Relaxed point defects in Bi3NiGe2Sb3O18 (P321)

Each is one defect in a periodic cell, named by the atoms that it adds and removes. Nearby atoms may have rearranged, and its site needn't be the most stable one. Unless it was free, the lattice is the bulk crystal's, which may come from another functional.

Ni in place of one O atom (Bi9Ge6Ni4O53Sb9, charge +2, atomic moments summing to 3.8 μB), loosely relaxed in r2SCAN:
81
Lattice="8.8612 0 -5.0072 -4.4306 7.674 -5.0072 4.4306 7.674 5.0072" pbc="T T T"
Ni 4.41 7.713 -7.643
O 4.4 6.242 -6.422
O 3.306 8.554 -6.38
O -0.204 8.654 -6.43
O 7.579 11.246 -6.394
Bi 1.317 7.717 -5.091
Bi 6.087 4.942 -5.017
Ni 4.347 7.658 -4.943
Bi 6.003 10.437 -4.949
O 5.895 7.011 -3.853
O -0.096 6.628 -3.726
O 7.541 14.385 -3.673
O 4.399 4.124 -3.585
O 7.643 4.161 -3.598
O 1.502 4.427 -3.642
O 8.69 6.693 -3.625
O 3.155 6.826 -3.599
O -2.96 7.095 -3.555
O 4.312 9.189 -3.579
O -1.316 9.355 -3.569
O 7.546 9.411 -3.597
O 3.166 11.818 -3.601
O 5.918 12.104 -3.604
O 8.833 1.63 -3.507
O 5.945 1.846 -3.495
O 1.369 9.507 -3.506
O 8.779 11.825 -3.544
Sb -1.346 7.628 -2.651
Ge 0.066 5.039 -2.571
Sb 3.016 5.11 -2.555
Sb 7.324 7.685 -2.609
Ge 4.476 2.546 -2.515
Ge 8.877 5.17 -2.519
Sb 2.942 10.194 -2.483
Ge 8.877 10.223 -2.505
Ge -0.033 10.283 -2.479
Ge 4.42 12.768 -2.527
Sb 7.454 12.846 -2.486
Sb 7.452 2.57 -2.442
Ni 4.398 7.661 -2.395
O 1.434 0.681 -1.469
O 3.182 3.464 -1.466
O 1.457 5.782 -1.536
O -1.234 6.031 -1.534
O 7.5 6.02 -1.533
O 5.868 8.307 -1.453
O 8.664 8.648 -1.49
O 4.328 11.206 -1.471
O 5.867 13.469 -1.486
O 3.155 13.694 -1.457
O 5.9 3.151 -1.37
O -0.154 3.548 -1.442
O 8.746 3.628 -1.399
O 10.293 5.831 -1.436
O 4.303 6.079 -1.422
O -0.316 8.704 -1.382
O 10.341 10.777 -1.43
O 1.406 10.938 -1.43
O 7.639 11.206 -1.404
O 3.084 8.666 -1.301
Bi 1.478 2.593 -0.077
Bi 5.938 10.173 -0.054
Bi 1.467 12.795 -0.063
Bi 5.915 5.14 -0.022
Bi 1.531 7.68 0.001
Bi 10.342 7.694 -0.049
O 4.262 4.129 1.419
O 1.448 4.516 1.411
O 8.705 6.642 1.38
O 3.156 6.853 1.412
O 5.834 6.995 1.399
O 4.38 9.23 1.432
O 7.658 9.309 1.386
O 1.429 9.555 1.386
O 3.19 11.838 1.376
Sb 7.36 7.657 2.439
Sb 2.986 10.174 2.445
Sb 2.968 5.198 2.469
Ni 4.463 7.689 2.484
O 4.344 6.135 3.531
O 3.183 8.539 3.548

Ni in place of one O atom (Bi9Ge6Ni4O53Sb9, charge +4, atomic moments summing to 1.9 μB), loosely relaxed in r2SCAN:
81
Lattice="8.8612 0 -5.0072 -4.4306 7.674 -5.0072 4.4306 7.674 5.0072" pbc="T T T"
Ni 4.442 7.727 -7.611
O -0.239 8.647 -6.415
O 7.624 11.279 -6.38
O 4.441 6.315 -6.322
O 3.343 8.536 -6.314
Bi 1.261 7.695 -5.101
Bi 6.088 4.865 -5.031
Ni 4.343 7.684 -4.964
Bi 6.06 10.497 -5.005
O -0.119 6.624 -3.728
O 8.65 6.715 -3.682
O 5.711 7.024 -3.728
O 4.317 9.111 -3.674
O 4.404 4.113 -3.564
O 7.651 4.146 -3.612
O 1.501 4.429 -3.638
O 3.149 6.832 -3.615
O -2.969 7.097 -3.555
O 7.54 9.43 -3.577
O 3.172 11.795 -3.649
O 5.94 12.132 -3.62
O 7.549 14.414 -3.599
O 8.837 1.631 -3.465
O 5.955 1.822 -3.457
O -1.326 9.365 -3.547
O 1.365 9.49 -3.522
O 8.806 11.865 -3.486
Ge 0.052 5.046 -2.565
Sb -1.355 7.629 -2.641
Sb 7.342 7.719 -2.582
Ge 4.419 12.757 -2.553
Ge 4.475 2.534 -2.494
Sb 3.013 5.103 -2.544
Ge 8.881 5.175 -2.546
Ni 4.414 7.654 -2.451
Sb 2.933 10.182 -2.53
Ge 8.878 10.245 -2.48
Ge -0.024 10.272 -2.478
Sb 7.439 12.854 -2.458
Sb 7.455 2.584 -2.421
O 7.489 6.026 -1.579
O 1.455 5.806 -1.544
O 10.288 5.846 -1.469
O -1.249 6.026 -1.526
O 5.826 8.325 -1.49
O 8.656 8.666 -1.455
O 4.347 11.153 -1.544
O 5.845 13.446 -1.467
O 3.145 13.663 -1.483
O 3.186 3.473 -1.441
O -0.147 3.55 -1.444
O 8.754 3.647 -1.402
O 4.307 6.114 -1.445
O 3.165 8.553 -1.44
O -0.324 8.701 -1.369
O 10.357 10.773 -1.391
O 1.441 10.867 -1.41
O 7.665 11.238 -1.361
O 5.904 3.136 -1.345
Bi 1.478 2.578 -0.084
Bi 1.476 12.795 -0.069
Bi 5.912 5.132 -0.009
Bi 1.497 7.673 0.014
Bi 10.363 7.686 -0.037
Bi 5.951 10.195 -0.01
O 4.291 4.129 1.431
O 1.454 4.527 1.39
O 8.704 6.637 1.369
O 3.15 6.856 1.386
O 5.827 7 1.373
O 4.366 9.231 1.401
O 7.657 9.314 1.393
O 1.413 9.556 1.42
O 3.185 11.839 1.375
Sb 2.977 5.211 2.45
Sb 7.351 7.645 2.424
Sb 2.996 10.174 2.442
Ni 4.458 7.693 2.463
O 4.343 6.15 3.52
O 5.856 8.353 3.515
O 3.191 8.542 3.541

Ni in place of one O atom (Bi9Ge6Ni4O53Sb9, charge +3, atomic moments summing to 2.9 μB), loosely relaxed in r2SCAN:
81
Lattice="8.8612 0 -5.0072 -4.4306 7.674 -5.0072 4.4306 7.674 5.0072" pbc="T T T"
Ni 4.419 7.712 -7.659
O 4.411 6.242 -6.428
O 3.311 8.546 -6.397
O 7.609 11.255 -6.383
Bi 1.295 7.715 -5.108
Bi 6.062 4.898 -5.03
Ni 4.336 7.65 -4.971
Bi 6.032 10.46 -4.972
O -0.093 6.632 -3.721
O 8.665 6.706 -3.652
O 5.763 7.027 -3.666
O 7.542 14.385 -3.671
O 4.388 4.128 -3.586
O 7.64 4.159 -3.608
O 1.505 4.448 -3.629
O 3.164 6.845 -3.597
O -2.961 7.088 -3.587
O 4.324 9.177 -3.6
O -1.32 9.361 -3.558
O 7.542 9.402 -3.582
O 3.163 11.813 -3.615
O 5.918 12.109 -3.607
O 8.832 1.627 -3.521
O 5.938 1.848 -3.499
O 1.375 9.496 -3.515
O 8.775 11.825 -3.538
Sb -1.357 7.624 -2.659
Ge 0.059 5.054 -2.559
Sb 7.343 7.703 -2.561
Ge 4.474 2.55 -2.51
Sb 7.454 2.567 -2.45
Sb 3.019 5.128 -2.54
Ge 8.881 5.162 -2.53
Sb 2.948 10.183 -2.509
Ge 8.871 10.237 -2.494
Ge -0.022 10.264 -2.471
Ge 4.418 12.767 -2.528
Sb 7.449 12.849 -2.484
Ni 4.431 7.676 -2.432
O 3.197 3.488 -1.451
O 1.457 5.8 -1.52
O 10.295 5.831 -1.455
O -1.253 6.03 -1.53
O 7.522 6.027 -1.529
O 8.663 8.67 -1.456
O 4.32 11.189 -1.487
O 5.86 13.458 -1.479
O 3.148 13.688 -1.463
O 4.206 0.986 -1.416
O 5.905 3.146 -1.372
O -0.146 3.554 -1.441
O 8.753 3.624 -1.411
O 4.321 6.119 -1.436
O 5.84 8.333 -1.449
O 3.163 8.552 -1.41
O -0.328 8.689 -1.377
O 10.347 10.803 -1.408
O 1.436 10.856 -1.399
O 7.647 11.219 -1.391
Bi 1.481 2.586 -0.077
Bi 1.471 12.787 -0.062
Bi 5.923 5.124 -0.009
Bi 1.5 7.666 0.022
Bi 10.361 7.682 -0.034
Bi 5.944 10.213 -0.02
O 4.292 4.122 1.437
O 1.454 4.52 1.399
O 8.705 6.643 1.382
O 3.147 6.843 1.395
O 5.83 6.997 1.382
O 4.362 9.233 1.407
O 7.648 9.321 1.394
O 1.42 9.553 1.422
O 3.19 11.844 1.381
Sb 7.351 7.656 2.431
Sb 2.993 10.18 2.45
Sb 2.979 5.196 2.463
Ni 4.457 7.692 2.466
O 4.349 6.143 3.52
O 5.851 8.362 3.515
O 3.183 8.542 3.542

Ni in place of one O atom (Bi9Ge6Ni4O53Sb9, charge +1, atomic moments summing to 3 μB), loosely relaxed in r2SCAN:
81
Lattice="8.8612 0 -5.0072 -4.4306 7.674 -5.0072 4.4306 7.674 5.0072" pbc="T T T"
Ni 4.541 7.709 -7.564
O 4.436 6.196 -6.423
O 3.285 8.502 -6.384
O -0.189 8.655 -6.427
O 7.595 11.248 -6.408
O 4.318 11.282 -6.388
Bi 6.08 4.925 -5.003
Bi 1.272 7.668 -5.019
Ni 4.418 7.672 -5.002
Bi 6.014 10.432 -4.951
O 5.898 7.003 -3.82
O -2.988 7.017 -3.657
O 7.522 14.409 -3.676
O 4.366 4.118 -3.585
O 7.657 4.136 -3.58
O 1.472 4.484 -3.649
O -0.176 6.703 -3.619
O 8.702 6.684 -3.616
O 3.17 6.832 -3.608
O 4.332 9.2 -3.608
O -1.351 9.357 -3.559
O 7.554 9.401 -3.602
O 3.16 11.826 -3.598
O 8.778 11.828 -3.56
O 5.91 12.097 -3.598
O 8.869 1.618 -3.491
O 5.946 1.853 -3.503
O 1.374 9.513 -3.546
Ge 0.03 5.105 -2.559
Sb 7.341 7.684 -2.594
Ge 4.477 2.547 -2.508
Sb 2.997 5.119 -2.546
Ge 8.879 5.152 -2.511
Sb -1.526 7.663 -2.55
Sb 2.945 10.184 -2.503
Ge 8.876 10.233 -2.511
Ge -0.038 10.259 -2.497
Ge 4.431 12.763 -2.528
Sb 7.453 12.867 -2.518
Sb 7.47 2.527 -2.438
Ni 4.413 7.657 -2.419
O 1.437 0.689 -1.484
O 3.177 3.468 -1.466
O -0.156 3.574 -1.454
O 1.448 5.799 -1.515
O -1.282 6.023 -1.475
O 7.509 6.016 -1.523
O 5.864 8.315 -1.458
O 8.665 8.662 -1.491
O 1.408 10.91 -1.459
O 4.321 11.194 -1.474
O 5.871 13.452 -1.477
O 3.171 13.696 -1.452
O 5.911 3.153 -1.382
O 10.301 5.817 -1.439
O 4.307 6.076 -1.432
O -0.302 8.707 -1.384
O 10.343 10.788 -1.439
O 7.641 11.221 -1.422
O 3.078 8.645 -1.339
Bi 1.466 2.583 -0.053
Bi 5.95 10.198 -0.063
Bi 1.469 12.791 -0.06
Bi 5.908 5.132 -0.028
Bi 1.51 7.698 -0.024
Bi 10.387 7.671 -0.01
O 4.265 4.12 1.401
O 1.452 4.506 1.413
O 8.716 6.644 1.383
O 3.157 6.852 1.398
O 5.847 6.996 1.396
O 4.382 9.244 1.413
O 7.657 9.312 1.387
O 1.434 9.573 1.379
O 3.177 11.866 1.379
Sb 7.373 7.661 2.445
Sb 2.995 10.191 2.438
Sb 2.977 5.197 2.46
Ni 4.467 7.695 2.466
O 4.351 6.144 3.512
O 3.19 8.55 3.533

Ni in place of one O atom (Bi9Ge6Ni4O53Sb9, charge -1, atomic moments summing to 1 μB), loosely relaxed in r2SCAN:
81
Lattice="8.8612 0 -5.0072 -4.4306 7.674 -5.0072 4.4306 7.674 5.0072" pbc="T T T"
Ni 4.396 7.673 -7.64
O 4.357 6.164 -6.505
O 1.433 5.792 -6.421
O 7.6 5.89 -6.378
O 3.24 8.536 -6.405
O -0.198 8.677 -6.396
O 7.58 11.195 -6.387
Ni 5.369 7.853 -5.551
Bi 5.982 4.926 -5.004
Bi 1.386 7.646 -4.89
Bi 5.912 10.326 -4.945
O 5.936 7.105 -3.874
O 7.453 14.347 -3.737
O 8.765 1.601 -3.573
O 4.299 4.087 -3.58
O 7.589 4.157 -3.589
O 1.437 4.48 -3.611
O 8.705 6.688 -3.587
O 3.108 6.785 -3.605
O -3.004 7.017 -3.614
O 4.269 9.285 -3.566
O 7.568 9.405 -3.605
O 8.748 11.818 -3.552
O 5.882 1.867 -3.516
O -0.226 6.729 -3.461
O 1.388 9.555 -3.546
O 3.13 11.885 -3.538
O 5.845 12.091 -3.503
O -1.367 9.312 -3.436
Sb 7.342 7.701 -2.587
Ge 4.436 2.549 -2.476
Sb 7.419 2.519 -2.452
Ge 0.013 5.099 -2.499
Sb 2.975 5.127 -2.529
Ge 8.846 5.146 -2.511
Ni 4.396 7.684 -2.53
Ge -0.029 10.222 -2.459
Sb 2.931 10.225 -2.463
Ge 8.871 10.237 -2.51
Ge 4.416 12.788 -2.458
Sb 7.398 12.841 -2.501
Sb -1.641 7.666 -2.285
O 7.487 6.028 -1.507
O 4.355 6.091 -1.503
O 5.846 8.36 -1.503
O 8.654 8.674 -1.475
O -0.089 13.783 -1.456
O 1.407 0.674 -1.441
O 5.88 3.193 -1.395
O -0.101 3.489 -1.445
O 3.165 3.489 -1.427
O 8.703 3.599 -1.412
O 1.453 5.764 -1.439
O 10.276 5.797 -1.419
O -0.124 8.668 -1.36
O 10.344 10.796 -1.413
O 1.399 10.934 -1.431
O 4.275 11.231 -1.38
O 7.63 11.195 -1.402
O 3.164 13.724 -1.389
O 3.062 8.64 -1.343
Bi 1.503 2.528 0.022
Bi 5.873 5.128 -0.004
Bi 1.525 7.7 -0.039
Bi 10.341 7.655 0
Bi 5.922 10.193 -0.043
Bi 1.474 12.84 0.031
O 4.24 4.093 1.418
O 1.427 4.478 1.443
O 8.703 6.668 1.435
O 3.184 6.787 1.429
O 5.855 6.977 1.44
O 4.356 9.197 1.419
O 7.599 9.311 1.423
O 1.44 9.574 1.414
O 3.167 11.843 1.429
Sb 2.963 5.147 2.507
Ni 4.455 7.653 2.495
Sb 7.364 7.675 2.506
Sb 3.005 10.166 2.476
O 3.15 8.502 3.541

Ni in place of one Sb atom (Bi9Ge6Ni4O54Sb8, charge -1), loosely relaxed in r2SCAN:
81
Lattice="8.8612 0 -5.0072 -4.4306 7.674 -5.0072 4.4306 7.674 5.0072" pbc="T T T"
Ni 4.522 7.659 -7.511
O 4.36 6.099 -6.461
O 7.52 6.106 -6.503
O 5.938 8.309 -6.499
O 5.885 3.212 -6.423
O 3.205 8.527 -6.426
O 4.309 11.207 -6.418
O 7.562 11.152 -6.416
Bi 5.971 5.196 -5.078
Bi 5.931 10.134 -5.072
Bi 1.406 7.66 -4.946
O 8.794 1.538 -3.557
O 5.872 1.864 -3.565
O 4.289 4.138 -3.597
O 7.602 4.149 -3.567
O 1.419 4.555 -3.602
O 8.663 6.659 -3.59
O -0.208 6.775 -3.553
O 3.136 6.826 -3.557
O 5.822 7.021 -3.56
O 7.601 9.315 -3.578
O 1.401 9.541 -3.591
O 8.749 11.797 -3.583
O 3.135 11.854 -3.586
O 5.885 12.129 -3.606
O 7.64 14.462 -3.592
O -2.922 7.003 -3.529
O -1.36 9.249 -3.53
O 4.307 9.234 -3.542
Sb 7.419 2.497 -2.485
Ge 4.436 2.572 -2.523
Ge 8.857 5.097 -2.501
Ge -0.041 5.212 -2.508
Sb 2.965 5.151 -2.509
Ni -1.503 7.67 -2.514
Ni 4.422 7.688 -2.491
Sb 7.354 7.673 -2.489
Ge -0.066 10.143 -2.492
Sb 2.932 10.202 -2.499
Ge 8.882 10.228 -2.498
Ge 4.443 12.774 -2.532
Sb 7.413 12.815 -2.525
O -0.229 8.578 -1.464
O 5.869 13.45 -1.46
O 1.406 0.665 -1.446
O 4.253 1.001 -1.43
O 5.881 3.187 -1.426
O 3.166 3.497 -1.435
O -0.153 3.617 -1.432
O 1.428 5.813 -1.423
O 10.286 5.788 -1.44
O 7.557 6.005 -1.424
O 4.325 6.122 -1.444
O 5.831 8.371 -1.427
O 3.12 8.536 -1.433
O 8.705 8.655 -1.413
O 1.396 10.817 -1.416
O 4.275 11.218 -1.437
O 7.594 11.159 -1.436
O 3.165 13.693 -1.444
Bi 1.396 7.692 -0.061
Bi 5.876 5.098 0.001
Bi 10.383 7.663 -0.004
Bi 5.894 10.259 -0.004
Bi 1.521 2.486 0.068
Bi 1.51 12.864 0.065
O 4.252 4.062 1.422
O 1.44 4.461 1.429
O 8.7 6.678 1.399
O 3.137 6.799 1.429
O 5.83 6.982 1.433
O 4.343 9.242 1.445
O 7.575 9.328 1.413
O 3.161 11.877 1.394
O 1.448 9.568 1.453
Sb 2.971 5.135 2.496
Ni 4.43 7.671 2.491
Sb 7.36 7.67 2.489
Sb 2.995 10.232 2.507
O 4.324 6.122 3.549
O 3.161 8.555 3.564

Ni in place of one Sb atom (Bi9Ge6Ni4O54Sb8, charge -2, atomic moments summing to 2.9 μB), loosely relaxed in r2SCAN:
81
Lattice="8.8612 0 -5.0072 -4.4306 7.674 -5.0072 4.4306 7.674 5.0072" pbc="T T T"
Ni 4.573 7.672 -7.497
O 7.543 6.098 -6.49
O 6.022 8.32 -6.481
O 5.882 3.207 -6.415
O 4.259 6.047 -6.372
O 3.153 8.621 -6.363
O 7.567 11.142 -6.423
O 4.317 11.217 -6.435
Bi 5.917 5.201 -5.098
Bi 5.933 10.12 -5.072
Bi 1.473 7.682 -5.003
O 8.688 1.594 -3.652
O 5.847 1.872 -3.554
O 4.283 4.146 -3.615
O 1.425 4.545 -3.6
O 8.674 6.668 -3.587
O -2.832 6.98 -3.553
O 5.823 7.028 -3.563
O 7.601 9.309 -3.599
O 1.415 9.548 -3.618
O 8.757 11.79 -3.561
O 3.131 11.853 -3.589
O 5.863 12.09 -3.588
O 7.605 14.388 -3.647
O 7.559 4.199 -3.544
O -0.152 6.77 -3.539
O 3.139 6.836 -3.549
O -1.343 9.239 -3.526
O 4.319 9.237 -3.532
Sb 7.399 2.518 -2.485
Ge 4.423 2.583 -2.523
Ge 8.851 5.104 -2.502
Ge -0.028 5.209 -2.509
Sb 2.964 5.153 -2.514
Ni -1.454 7.656 -2.513
Ni 4.429 7.69 -2.486
Sb 7.361 7.677 -2.491
Ge -0.051 10.137 -2.499
Sb 2.927 10.2 -2.504
Ge 8.875 10.221 -2.496
Ge 4.435 12.77 -2.532
Sb 7.399 12.803 -2.526
O 3.151 3.501 -1.451
O -0.176 8.574 -1.469
O 7.558 11.119 -1.453
O 5.849 13.442 -1.465
O -0.1 13.787 -1.463
O 4.249 1.011 -1.431
O 5.851 3.241 -1.441
O -0.14 3.601 -1.428
O 1.441 5.803 -1.411
O 10.291 5.789 -1.441
O 7.56 6.019 -1.415
O 4.33 6.118 -1.447
O 5.84 8.37 -1.422
O 3.126 8.539 -1.43
O 8.706 8.654 -1.427
O 1.398 10.81 -1.428
O 4.255 11.218 -1.429
O 3.152 13.694 -1.448
Bi 1.399 7.694 -0.064
Bi 5.876 5.1 -0.006
Bi 10.439 7.638 0.045
Bi 5.892 10.259 -0.011
Bi 1.476 2.471 0.097
Bi 1.523 12.903 0.092
O 4.251 4.059 1.416
O 1.434 4.461 1.426
O 8.698 6.678 1.405
O 3.145 6.785 1.424
O 5.836 6.988 1.429
O 4.335 9.243 1.444
O 7.559 9.333 1.413
O 3.167 11.874 1.408
O 1.45 9.568 1.455
Sb 2.971 5.125 2.497
Ni 4.431 7.666 2.487
Sb 7.361 7.676 2.492
Sb 2.992 10.228 2.516
O 5.829 8.335 3.563
O 3.155 8.54 3.556

Bi in place of one O atom (Bi10Ge6Ni3O53Sb9, charge +3), loosely relaxed in r2SCAN:
81
Lattice="8.8612 0 -5.0072 -4.4306 7.674 -5.0072 4.4306 7.674 5.0072" pbc="T T T"
Ni 4.527 7.659 -7.791
O 4.485 6.115 -6.608
O 7.504 6.075 -6.517
O 3.243 8.427 -6.54
O 1.411 5.787 -6.437
O 4.41 11.162 -6.44
Bi 1.218 7.683 -5.06
Bi 4.82 7.794 -5.082
Bi 6.131 4.736 -5.015
Bi 6.288 10.653 -4.968
O -2.971 7.042 -3.863
O 8.508 11.693 -3.706
O 7.505 14.348 -3.731
O 8.806 1.589 -3.645
O 5.935 1.921 -3.589
O 4.358 4.148 -3.594
O 7.698 4.136 -3.575
O 1.455 4.518 -3.628
O -0.185 6.717 -3.645
O 3.274 6.876 -3.614
O -1.324 9.381 -3.647
O 1.43 9.494 -3.555
O 3.128 11.822 -3.559
O 5.824 12.168 -3.551
O 8.701 6.67 -3.537
O 7.495 9.25 -3.527
O 4.441 9.224 -3.401
O 5.84 6.812 -3.308
Ge -0.017 5.139 -2.557
Sb -1.578 7.688 -2.65
Ge -0.002 10.231 -2.556
Sb 7.482 2.504 -2.486
Ge 4.482 2.57 -2.525
Sb 2.986 5.14 -2.536
Ge 8.951 5.096 -2.473
Sb 2.959 10.181 -2.458
Ge 8.803 10.207 -2.529
Ge 4.366 12.794 -2.468
Sb 7.388 12.853 -2.508
Sb 7.404 7.625 -2.375
Ni 4.457 7.645 -2.277
O 3.196 3.498 -1.466
O 1.415 5.834 -1.523
O 10.291 10.842 -1.496
O -1.153 11.302 -1.471
O 4.229 0.999 -1.435
O 5.944 3.137 -1.405
O -0.245 3.621 -1.44
O 10.385 5.722 -1.407
O 7.687 5.96 -1.359
O 3.131 8.539 -1.358
O -0.378 8.718 -1.434
O 8.688 8.706 -1.384
O 1.415 10.796 -1.417
O 4.265 11.233 -1.403
O 7.62 11.22 -1.419
O 3.101 13.728 -1.416
O 4.228 6.095 -1.334
O 5.872 8.258 -1.261
Bi 1.449 2.612 -0.099
Bi 1.424 12.767 -0.111
Bi 5.954 5.093 0.012
Bi 10.399 7.642 -0.014
Bi 1.4 7.679 0.002
Bi 5.947 10.259 0.002
O 4.332 4.122 1.369
O 1.489 4.52 1.38
O 8.69 6.664 1.435
O 3.121 6.897 1.36
O 5.824 7.007 1.382
O 4.349 9.285 1.377
O 7.64 9.346 1.395
O 1.374 9.579 1.388
O 3.139 11.899 1.366
Sb 3.03 5.231 2.381
Ni 4.442 7.738 2.429
Sb 7.331 7.691 2.438
Sb 2.961 10.213 2.398
O 4.371 6.187 3.46
O 5.824 8.432 3.473
O 3.147 8.577 3.495

Bi in place of one O atom (Bi10Ge6Ni3O53Sb9, charge +5), loosely relaxed in r2SCAN:
81
Lattice="8.8612 0 -5.0072 -4.4306 7.674 -5.0072 4.4306 7.674 5.0072" pbc="T T T"
Ni 4.36 7.652 -7.819
O 4.422 6.142 -6.596
O 3.14 8.427 -6.561
O 1.407 5.809 -6.455
O 4.395 11.148 -6.46
Bi 1.24 7.725 -5.13
Bi 4.799 7.815 -5.066
Bi 6.14 4.751 -5.018
Bi 6.258 10.663 -4.967
O -0.146 6.634 -3.761
O 1.489 4.486 -3.653
O 3.293 6.907 -3.669
O -2.992 7.121 -3.67
O 8.551 11.715 -3.654
O 7.524 14.383 -3.677
O 8.803 1.568 -3.586
O 5.911 1.902 -3.613
O 7.694 4.118 -3.607
O 4.378 4.152 -3.604
O 8.697 6.662 -3.561
O -1.294 9.376 -3.628
O 3.141 11.826 -3.587
O 5.854 12.242 -3.597
O 7.509 9.268 -3.494
O 1.43 9.498 -3.517
O 5.827 6.846 -3.364
O 4.449 9.231 -3.422
Sb -1.38 7.655 -2.702
Ge 0.024 5.082 -2.586
Sb 3.001 5.152 -2.568
Sb 7.426 2.529 -2.483
Ge 4.452 2.565 -2.549
Ge 8.944 5.091 -2.494
Sb 2.965 10.203 -2.459
Ge 8.828 10.203 -2.517
Ge 0.012 10.261 -2.53
Ge 4.362 12.812 -2.496
Sb 7.383 12.793 -2.454
Sb 7.409 7.615 -2.396
Ni 4.463 7.662 -2.288
O 1.429 5.853 -1.579
O -1.305 6.075 -1.553
O 1.393 0.731 -1.485
O 3.175 3.505 -1.484
O 10.302 10.833 -1.469
O 4.202 1.007 -1.45
O 5.9 3.138 -1.412
O -0.208 3.602 -1.437
O 10.355 5.735 -1.404
O 7.654 5.938 -1.4
O 4.228 6.109 -1.358
O 3.161 8.567 -1.352
O 12.008 8.577 -1.441
O -0.36 8.72 -1.409
O 8.727 8.66 -1.373
O 1.43 10.853 -1.397
O 4.299 11.247 -1.444
O 7.618 11.172 -1.382
O -1.162 11.298 -1.441
O 3.097 13.723 -1.44
O 5.885 8.231 -1.268
Bi 1.494 2.63 -0.136
Bi 10.321 7.654 -0.062
Bi 1.455 12.762 -0.106
Bi 5.935 5.109 0.022
Bi 1.447 7.661 0.023
Bi 5.909 10.226 0.011
O 4.324 4.129 1.388
O 1.493 4.518 1.385
O 8.669 6.686 1.406
O 3.119 6.897 1.402
O 5.79 7 1.408
O 4.351 9.252 1.425
O 7.609 9.346 1.383
O 1.386 9.552 1.414
O 3.163 11.855 1.362
Sb 3.022 5.225 2.408
Sb 7.308 7.691 2.433
Sb 2.967 10.194 2.425
Ni 4.43 7.721 2.483
O 4.348 6.171 3.517

Bi in place of one O atom (Bi10Ge6Ni3O53Sb9, charge +4, atomic moments summing to 0.9 μB), loosely relaxed in r2SCAN:
81
Lattice="8.8612 0 -5.0072 -4.4306 7.674 -5.0072 4.4306 7.674 5.0072" pbc="T T T"
Ni 4.374 7.662 -7.828
O 4.429 6.14 -6.585
O 3.16 8.443 -6.544
O 1.406 5.802 -6.437
O 4.387 11.172 -6.438
Bi 1.262 7.722 -5.133
Bi 4.811 7.807 -5.081
Bi 6.128 4.739 -5.024
Bi 6.263 10.659 -4.966
O -0.114 6.638 -3.742
O 3.29 6.892 -3.664
O -2.961 7.129 -3.692
O 8.528 11.694 -3.681
O 7.503 14.307 -3.735
O 8.801 1.604 -3.593
O 5.922 1.929 -3.591
O 7.687 4.143 -3.587
O 4.375 4.151 -3.602
O 1.484 4.471 -3.637
O 8.702 6.67 -3.552
O -1.288 9.381 -3.635
O 3.127 11.826 -3.562
O 7.493 9.259 -3.528
O 1.431 9.499 -3.517
O 5.823 12.176 -3.547
O 5.827 6.835 -3.357
O 4.436 9.225 -3.423
Sb -1.376 7.655 -2.713
Ge 0.02 5.081 -2.576
Sb 3.001 5.145 -2.56
Sb 7.443 2.539 -2.474
Ge 4.464 2.568 -2.533
Ge 8.946 5.101 -2.481
Ge 8.808 10.199 -2.528
Ge 0.012 10.264 -2.535
Ge 4.358 12.801 -2.468
Sb 7.379 12.817 -2.483
Sb 7.402 7.625 -2.398
Sb 2.961 10.196 -2.449
Ni 4.457 7.655 -2.293
O 1.43 5.836 -1.561
O 1.392 0.741 -1.505
O 3.183 3.503 -1.477
O -1.304 6.083 -1.549
O 10.293 10.83 -1.488
O -1.159 11.301 -1.455
O 4.209 1.004 -1.44
O 5.91 3.144 -1.393
O -0.227 3.6 -1.433
O 10.369 5.728 -1.402
O 7.662 5.958 -1.386
O 4.233 6.103 -1.357
O 3.147 8.55 -1.358
O -0.365 8.723 -1.417
O 8.691 8.689 -1.389
O 1.425 10.848 -1.393
O 4.28 11.237 -1.411
O 7.619 11.195 -1.399
O 3.088 13.724 -1.418
O 5.871 8.242 -1.278
Bi 1.471 2.619 -0.115
Bi 1.429 12.778 -0.094
Bi 5.948 5.107 0.022
Bi 1.435 7.661 0.024
Bi 10.357 7.651 -0.032
Bi 5.937 10.23 0.003
O 4.328 4.134 1.38
O 1.488 4.522 1.383
O 8.679 6.667 1.433
O 3.124 6.894 1.379
O 5.809 7.009 1.392
O 4.352 9.265 1.401
O 7.627 9.342 1.39
O 1.377 9.556 1.397
O 3.153 11.867 1.365
Sb 3.023 5.229 2.399
Sb 7.319 7.687 2.438
Sb 2.96 10.193 2.411
Ni 4.44 7.729 2.455
O 4.364 6.176 3.487
O 3.146 8.568 3.523
